Relaxed crystal structures

LaCo (R-3m), relaxed in r2SCAN:
{"group": "R-3m", "cell": {"a": 4.035, "c": 21.919}, "sites": [["La", "6c", 0, 0, 0.0909], ["Co", "6c", 0, 0, 0.3332]]}

ThCo (Pm-3m), relaxed in r2SCAN:
{"group": "Pm-3m", "cell": {"a": 3.523}, "sites": [["Co", "1a", 0, 0, 0], ["Th", "1b", 0.5, 0.5, 0.5]]}

HfCo (Pm-3m), relaxed in OFR2:
{"group": "Pm-3m", "cell": {"a": 3.161}, "sites": [["Co", "1a", 0, 0, 0], ["Hf", "1b", 0.5, 0.5, 0.5]]}
